Relaxed structures from a DFT study of an N vacancy near the interface of Si3N4 on the polar faces of Al0.25Ga0.75N

They can include metastable forms and reference structures, such as a clean host or a free molecule. Learned potentials proposed many of the starting structures, and made any amorphous part.

A periodic cell (Al40Ga110H42N291Si100, charge -1), relaxed in HSE06:
583
Lattice="11.0371 11.4701 0 -11.9201 11.4701 0 -0.3003 -0.2072 23.7841" pbc="T T T"
H -4.211 10.327 0.021
H 7.286 10.323 0.009
N 0.043 6.631 0.526
N -1.721 12.669 0.479
N 9.76 12.672 0.467
N -0.399 18.095 0.548
N -2.299 4.411 0.675
N -2.743 15.874 0.681
N 0.756 3.523 0.83
N 2.12 8.9 0.84
N -0.92 9.681 0.825
N -7.17 11.078 0.77
N 4.313 11.067 0.757
N -4.928 13.45 0.804
N 6.552 13.453 0.799
N -8.084 14.186 0.828
N 3.394 14.182 0.825
N 0.313 14.987 0.839
N -5.828 16.496 0.761
N 5.652 16.5 0.762
N 1.681 20.37 0.85
N -1.356 21.149 0.826
N -3.175 7.374 0.915
N -6.238 8.043 0.916
N 5.244 8.039 0.907
N -3.614 18.842 0.917
N 3.1 5.806 0.958
N -4.013 10.421 1.005
N 7.471 10.422 0.995
N -10.283 11.886 0.957
N 1.193 11.885 0.958
N 2.658 17.276 0.966
Ga -3.175 13.967 1.245
Ga 8.304 13.97 1.236
Ga -1.339 7.857 1.329
Al -2.232 10.969 1.317
Al 9.251 10.97 1.31
Ga -1.779 19.326 1.335
Al 0.406 1.68 1.352
Ga -0.523 4.873 1.388
Ga -3.643 5.574 1.438
Al 4.764 6.268 1.448
Ga 1.787 7.051 1.37
Al 0.834 10.189 1.42
Ga -5.383 11.746 1.43
Ga 6.097 11.746 1.414
Ga -8.557 12.365 1.434
Ga 2.924 12.36 1.422
Al -0.037 13.147 1.361
Ga -6.231 14.662 1.397
Ga 5.245 14.664 1.391
Ga -0.965 16.337 1.398
Ga -4.084 17.042 1.44
Ga 1.347 18.52 1.384
Al 0.396 21.66 1.425
Ga 2.581 4.094 1.454
Ga -4.493 8.631 1.544
Ga 6.987 8.633 1.536
Ga -7.581 9.332 1.498
Ga 3.899 9.328 1.486
Ga 2.14 15.561 1.456
Al 4.322 17.738 1.454
N -2.691 2.52 3.245
N -2.261 10.939 3.235
N 9.223 10.941 3.227
N 0.354 1.76 3.268
N -0.519 4.849 3.302
N -1.384 7.842 3.29
N 0.851 10.077 3.326
N -0.092 13.23 3.275
N -3.135 13.989 3.255
N -0.962 16.319 3.31
N -1.824 19.314 3.293
N 0.415 21.548 3.332
N 2.57 4.056 3.401
N -3.66 5.55 3.362
N 4.82 6.33 3.368
N 1.725 7.113 3.365
N 6.941 8.618 3.443
N -7.59 9.325 3.424
N 3.888 9.323 3.41
N -5.401 11.678 3.376
N 6.077 11.68 3.36
N -8.432 12.428 3.382
N 3.045 12.428 3.371
N -6.265 14.794 3.355
N 5.212 14.797 3.35
N 2.125 15.528 3.404
N -4.099 17.019 3.364
N 4.376 17.803 3.376
N 1.284 18.586 3.377
N -4.539 8.616 3.452
Ga -2.282 4.291 3.946
Al 3.035 5.831 3.916
Ga -0.942 9.648 3.929
Ga -10.24 11.92 3.918
Ga 1.239 11.919 3.911
Ga -1.831 12.714 3.943
Ga 9.651 12.717 3.935
Ga -4.929 13.487 3.931
Ga 6.549 13.489 3.917
Al 2.59 17.303 3.926
Ga -1.38 21.121 3.93
Ga 0.797 3.524 3.963
Ga -0.041 6.609 3.99
Ga -3.156 7.343 3.978
Al -6.272 8.081 4.019
Al 5.206 8.082 4.004
Al 2.13 8.855 3.991
Ga -4.034 10.436 3.974
Ga 7.447 10.442 3.958
Ga -7.142 11.146 4.04
Ga 4.336 11.147 4.024
Ga -8.023 14.228 3.99
Ga 3.454 14.227 3.983
Ga 0.354 14.995 3.97
Ga -2.722 15.76 3.954
Al -5.838 16.529 3.971
Al 5.638 16.53 3.973
Ga -0.483 18.081 3.998
Ga -3.597 18.816 3.974
Al 1.689 20.325 4.006
N 2.987 5.847 5.843
N -1.391 1.235 5.885
N 0.764 3.549 5.917
N -2.239 4.306 5.895
N -0.045 6.561 5.939
N -3.158 7.363 5.913
N -6.301 8.134 5.897
N 5.173 8.134 5.88
N -9.329 8.853 5.909
N 2.148 8.855 5.889
N -0.961 9.653 5.879
N -4.07 10.458 5.925
N 7.411 10.468 5.906
N -10.237 11.934 5.892
N 1.237 11.936 5.884
N -1.838 12.7 5.894
N -4.945 13.432 5.904
N 6.533 13.439 5.887
N -8.036 14.224 5.931
N 3.437 14.226 5.923
N 0.317 15.024 5.924
N -2.677 15.776 5.903
N -5.826 16.516 5.853
N 5.649 16.521 5.857
N 2.538 17.322 5.855
N -0.489 18.037 5.946
N -3.6 18.838 5.908
N -1.396 21.126 5.878
N -7.123 11.132 5.99
N 4.352 11.135 5.97
Ga -2.73 2.503 6.505
Ga 2.558 4.057 6.523
Al -0.51 4.804 6.523
Ga -3.621 5.56 6.499
Ga 4.762 6.325 6.51
Al 1.709 7.097 6.487
Ga -1.381 7.876 6.535
Ga -4.518 8.646 6.511
Ga 6.956 8.658 6.484
Al -7.599 9.367 6.533
Al 3.877 9.372 6.512
Ga 0.815 10.15 6.541
Ga -2.282 10.921 6.548
Ga 9.2 10.924 6.535
Al -5.386 11.687 6.537
Al 6.088 11.695 6.516
Ga -3.17 13.975 6.516
Ga -6.263 14.735 6.536
Ga 5.21 14.735 6.529
Ga 2.114 15.527 6.526
Al -0.95 16.285 6.539
Ga -4.06 17.033 6.492
Ga 4.314 17.795 6.522
Al 1.257 18.568 6.512
Ga -1.823 19.352 6.538
Ga 0.373 1.743 6.557
Ga -10.663 10.15 6.556
Ga -8.479 12.439 6.568
Ga 2.996 12.44 6.559
Ga -0.072 13.214 6.555
N -2.74 2.507 8.441
N -0.505 4.791 8.418
N -3.674 5.554 8.432
N 1.709 7.097 8.376
N 6.909 8.654 8.417
N -7.579 9.332 8.423
N 3.892 9.341 8.398
N -5.4 11.691 8.441
N 6.065 11.707 8.411
N -0.947 16.286 8.437
N -4.111 17.03 8.421
N 1.241 18.571 8.408
N 0.404 1.708 8.525
N 2.599 4.015 8.482
N -6.683 6.322 8.48
N 4.814 6.322 8.467
N -1.394 7.911 8.474
N -4.554 8.628 8.454
N -10.655 10.195 8.529
N 0.819 10.194 8.508
N -2.288 10.921 8.499
N 9.198 10.926 8.48
N -8.511 12.476 8.529
N 2.955 12.478 8.516
N -0.05 13.182 8.52
N -3.179 13.982 8.455
N -6.302 14.763 8.494
N 5.163 14.765 8.48
N 2.149 15.487 8.482
N -1.851 19.398 8.476
Ga -2.301 4.309 9.032
Ga -0.057 6.603 9.024
Ga -3.186 7.356 9.021
Al -6.279 8.092 9.04
Al 5.195 8.105 9.011
Ga -2.739 15.793 9.035
Ga -3.655 18.852 8.987
Ga -1.41 1.244 9.106
Ga 0.831 3.521 9.134
Al -5.4 5.039 9.056
Ga 3.01 5.824 9.09
Ga -9.349 8.861 9.127
Ga 2.128 8.864 9.101
Ga -4.071 10.41 9.093
Ga 7.403 10.438 9.054
Ga -7.185 11.136 9.074
Ga 4.287 11.144 9.058
Ga -1.852 12.715 9.114
Ga -4.953 13.476 9.095
Ga 6.516 13.486 9.081
Al -8.036 14.235 9.105
Al 3.433 14.234 9.108
Ga 0.383 14.997 9.134
Al -5.823 16.514 9.057
Ga 2.546 17.291 9.11
Ga -0.533 18.107 9.085
Ga -0.941 9.695 9.192
Al -10.22 11.928 9.169
Al 1.247 11.928 9.156
Ga -1.39 21.172 9.207
N -5.386 5.01 10.942
N -0.037 6.637 10.945
N -3.16 7.372 10.927
N -6.292 8.087 10.926
N 5.165 8.105 10.891
N -3.693 18.894 10.872
N -1.424 1.313 11.041
N -2.306 4.309 10.954
N 2.962 5.857 11.039
N 7.402 10.471 10.993
N -7.23 11.049 11.015
N 4.236 11.059 10.997
N 6.569 13.478 11.037
N -8.026 14.244 11.004
N 3.43 14.237 11
N -2.744 15.801 10.955
N -5.793 16.484 10.954
N -0.567 18.181 11.028
N 0.819 3.503 11.131
N -9.327 8.809 11.096
N 2.14 8.812 11.066
N -4.07 10.41 11.057
N -10.244 11.927 11.089
N 1.194 11.917 11.061
N -1.88 12.778 11.059
N -4.897 13.457 11.063
N 0.357 14.979 11.121
N 2.471 17.324 11.057
N -0.955 9.749 11.209
N -1.394 21.259 11.227
Ga -0.532 4.859 11.526
Ga 4.784 6.301 11.548
Ga 6.928 8.671 11.527
Ga -0.97 16.358 11.529
Al 0.336 1.714 11.646
Al -2.718 2.575 11.588
Ga -3.648 5.608 11.59
Ga -6.734 6.271 11.573
Ga -1.405 7.891 11.604
Ga -4.515 8.587 11.573
Al -7.575 9.263 11.618
Al 3.885 9.278 11.587
Ga -5.471 11.644 11.598
Ga 5.987 11.691 11.568
Al -0.109 13.188 11.64
Al -3.155 14.071 11.587
Ga -6.259 14.712 11.629
Ga -4.057 17.145 11.584
Al 1.647 7.074 11.672
Ga -8.459 12.445 11.707
Ga 2.98 12.436 11.711
Ga 5.195 14.705 11.653
Al 1.163 18.556 11.712
Ga -2.02 19.479 11.72
Ga 2.607 4.075 11.785
Ga -2.368 11.034 11.755
Ga 9.092 11.062 11.77
Ga 2.143 15.526 11.803
Ga -10.557 10.126 11.87
Ga 0.906 10.121 11.861
H 0.239 1.489 13.218
H -0.216 12.998 13.224
H 3.052 12.503 13.271
H -8.218 12.61 13.289
N -2.56 2.869 13.393
N -0.709 5.162 13.444
N 5.12 6.192 13.441
N 6.716 8.819 13.427
N -5.824 11.521 13.433
N 5.715 11.538 13.425
N -3.018 14.452 13.4
N -3.603 17.403 13.438
N -3.419 5.726 13.502
N -6.496 6.094 13.467
N 1.359 7.125 13.544
N -1.512 7.78 13.491
N -4.51 8.247 13.454
N 3.954 8.697 13.55
N -1.018 16.559 13.474
N -7.428 8.682 13.57
N 0.95 18.603 13.596
N 3.002 4.349 13.655
N -6.325 14.648 13.724
N 5.121 14.61 13.689
N 2.502 15.732 13.684
N -9.906 9.814 13.824
N 1.509 9.803 13.81
N 8.457 11.342 13.769
N -2.905 11.498 13.814
H -0.365 15.856 13.833
Si -2.358 4.495 13.927
H -0.038 4.501 13.862
H 4.104 9.643 13.931
H -5.341 14.86 13.92
H 6.088 14.857 13.929
Si -2.706 16.066 13.934
Si -2.79 18.919 13.928
Si -3.102 7.369 14.009
Si -6.002 7.595 14.049
Si 5.466 7.755 14.031
H -7.221 9.612 13.965
Si -0.245 6.8 14.106
Si 6.863 10.457 14.08
Si 4.125 16.085 14.216
Si -7.314 16.199 14.203
H 0.49 2.631 14.294
Si 2.329 8.325 14.316
H 9.209 10.899 14.327
Si -0.597 18.158 14.267
Si 1.943 19.802 14.34
H -2.165 11.007 14.365
H 0.055 14.072 14.38
Si -4.526 11.216 14.498
Si -6.314 12.846 14.466
Si 5.37 12.779 14.567
Si 8.266 13.1 14.607
Si -3.082 13.22 14.58
N 0.588 3.38 14.989
Si 2.204 3.922 15.106
Si -10.553 10.599 15.124
Si 0.895 10.6 15.114
N 0.157 14.806 15.088
N -4.661 12.878 15.167
Si 1.773 15.34 15.166
N -10.389 12.274 15.372
N 1.116 12.261 15.4
N 6.79 13.131 15.356
N -0.802 10.667 15.544
N -1.216 22.079 15.545
N -2.245 4.307 15.592
N -2.672 15.822 15.606
N -3.241 19.455 15.608
N -1.378 1.798 15.714
N 5.766 7.662 15.731
N -3.018 7.84 15.713
N -8.527 14.216 15.683
N 2.971 14.193 15.732
N -5.788 7.653 15.758
N -4.888 10.183 15.784
N 6.633 10.173 15.752
N -7.257 11.946 15.777
N 4.265 11.914 15.77
N -1.817 13.315 15.777
N -0.39 6.771 15.86
N -7.202 16.326 15.937
Si -0.854 3.418 15.993
N -8.662 8.039 16.033
N 2.847 8.039 15.994
N 4.302 16.281 15.955
N -0.701 18.195 16.006
Si -0.108 0.783 16.109
Si -0.517 12.29 16.146
Si 2.637 12.626 16.145
Si -8.894 12.66 16.137
Si -1.283 14.928 16.055
H -2.379 5.11 16.186
N 1.956 5.255 16.247
Si 7.151 8.59 16.233
H -2.818 16.615 16.214
Si -4.44 8.59 16.284
N 1.554 16.678 16.308
Si -1.67 7.573 16.742
Si 4.434 7.939 16.727
N 1.294 9.992 16.742
Si 5.345 10.865 16.737
Si -7.094 7.921 16.763
N -10.144 10.05 16.769
Si -6.205 10.867 16.78
Si -7.371 14.827 16.822
Si -2.015 19.052 16.775
H -5.494 13.531 16.922
H 6.019 13.537 16.907
Si 4.145 14.786 16.857
Si 3.451 5.411 17.044
Si 0.489 5.728 16.994
Si 3.061 16.837 17.074
Si 0.126 17.151 17.112
Si -0.352 10.198 17.154
Si -0.76 21.671 17.171
N -0.402 4.184 17.447
Si 2.551 9.156 17.426
N -7.217 9.57 17.395
N 4.289 9.573 17.362
Si -8.947 9.158 17.469
N -0.834 15.648 17.517
N -6.22 13.842 17.574
N 5.285 13.803 17.602
H -4.66 6.046 17.697
H -5.08 17.516 17.693
N -1.174 8.91 17.78
N -9.326 12.845 17.779
N 2.193 12.809 17.797
N -1.519 20.367 17.835
N -0.127 0.315 17.854
N -2.068 6.423 17.941
N 4.089 6.709 17.934
N -0.567 11.786 17.871
N 3.513 4.017 18.043
N 7.175 8.743 17.971
N -4.39 8.775 18.002
N -5.068 11.597 18.033
N 6.456 11.562 18.03
N -2.494 17.911 17.954
N 3.648 18.16 17.968
N 3.111 15.459 18.086
H -9.908 12.12 18.169
H 1.623 12.08 18.195
N 0.611 6.733 18.428
H 8.372 13.586 18.399
N 0.207 18.164 18.528
Si -3.539 5.984 18.648
H -3.177 13.596 18.552
Si -3.962 17.461 18.65
Si 7.425 10.34 18.712
Si -4.102 10.364 18.73
Si -9.227 14.214 18.784
Si 2.263 14.19 18.8
Si -1.407 3.879 18.887
Si -1.848 15.338 18.94
N -1.824 2.195 18.966
Si 5.522 12.728 18.995
Si -6.01 12.76 19.006
N -2.273 13.661 19.009
N -3.108 4.425 19.201
Si -0.9 6.503 19.221
N -9.356 8.839 19.209
N 2.135 8.838 19.168
N -3.55 15.895 19.201
Si -1.095 0.681 19.269
Si -1.54 12.144 19.286
Si -1.336 17.965 19.258
N -2.49 10.664 19.355
N 9.021 10.654 19.362
Si 6.538 8.117 19.538
Si -1.358 9.288 19.478
Si -1.762 20.76 19.517
Si -4.964 8.127 19.564
Si 4.295 6.285 19.652
Si 3.859 17.739 19.69
N 1.329 3.036 19.825
Si 1.617 7.262 19.765
N -6.925 11.407 19.813
N 4.57 11.406 19.805
N 0.872 14.496 19.82
Si 1.195 18.728 19.848
N -0.534 4.965 19.919
N -8.079 13.767 19.96
N 3.361 13.769 20.024
N -6.48 16.379 20.025
N -0.992 16.428 19.971
N 5.01 16.368 20.044
N 2.583 5.864 20.109
N -3.968 6.863 20.095
N -6.566 7.927 20.132
N 4.928 7.926 20.094
N 6.674 9.739 20.145
N -4.398 18.325 20.1
N -1.567 7.767 20.165
N -4.826 9.755 20.171
N 5.972 13.939 20.233
N -5.508 13.959 20.225
N 2.162 17.326 20.173
N -1.991 19.236 20.196
Si -4.356 4.039 20.293
Si -4.804 15.53 20.294
N -0.006 9.881 20.419
Si -9.737 10.066 20.439
Si 1.742 10.053 20.407
N -9.763 11.793 20.356
N 1.718 11.778 20.361
Si 1.14 4.661 20.458
Si 0.699 16.117 20.481
N -0.439 21.355 20.491
Si 4.814 9.74 20.626
Si -8.132 12.21 20.648
Si 3.355 12.195 20.65
Si -7.011 14.842 20.608
Si 4.473 14.824 20.616
Si -6.676 9.741 20.656
Si 1.146 1.604 20.898
H -0.361 10.689 20.944
Si 0.709 13.062 20.903
N -0.472 0.945 20.99
N -0.91 12.395 21.007
H -0.798 22.175 20.992
Si -2.775 7.37 21.312
H 0.164 8.215 21.333
Si -3.212 18.838 21.326
N 0.711 7.357 21.388
H -0.255 19.696 21.399
N -8.318 9.89 21.529
N 3.168 9.879 21.5
N 0.284 18.832 21.452
Si -4.199 10.087 21.767
Si 7.284 10.081 21.75
N -4.117 4.317 22.034
N -3.528 11.74 22.02
N 7.952 11.738 22.005
N -4.564 15.794 22.035
N 0.785 4.828 22.174
N -1.922 6.025 22.206
N -3.263 8.737 22.174
N 8.216 8.736 22.18
N 5.556 10.143 22.235
N 0.345 16.29 22.197
N -2.365 17.493 22.228
N -5.928 10.154 22.259
H -4.336 12.291 22.328
H 7.139 12.291 22.294
N -7.839 12.416 22.328
N 3.642 12.399 22.332
N -7.406 15.116 22.262
N 4.089 15.105 22.274
Si -1.655 1.255 22.366
N 1.678 2.297 22.392
N -1.36 3.034 22.38
H -5.999 6.139 22.393
H 5.473 6.14 22.39
Si -2.094 12.719 22.378
N 1.237 13.76 22.396
N -1.804 14.496 22.387
Si -0.157 6.237 22.482
Si -0.597 17.7 22.512
Si -2.511 4.404 22.685
Si -2.954 15.869 22.692
Si -7.411 10.833 22.804
Si 4.072 10.816 22.789
Si -6.15 16.22 22.789
Si 5.335 16.217 22.788
Si 0.378 3.349 22.889
Si -8.49 13.884 22.892
Si 2.995 13.875 22.886
Si -0.063 14.808 22.899
H 1.885 8.681 23.604
H -1.273 9.455 23.587
H 1.447 20.145 23.614
H -1.703 20.921 23.588
H -3.528 7.334 23.69
H -6.509 7.886 23.681
H 4.973 7.882 23.672
H -3.964 18.799 23.692
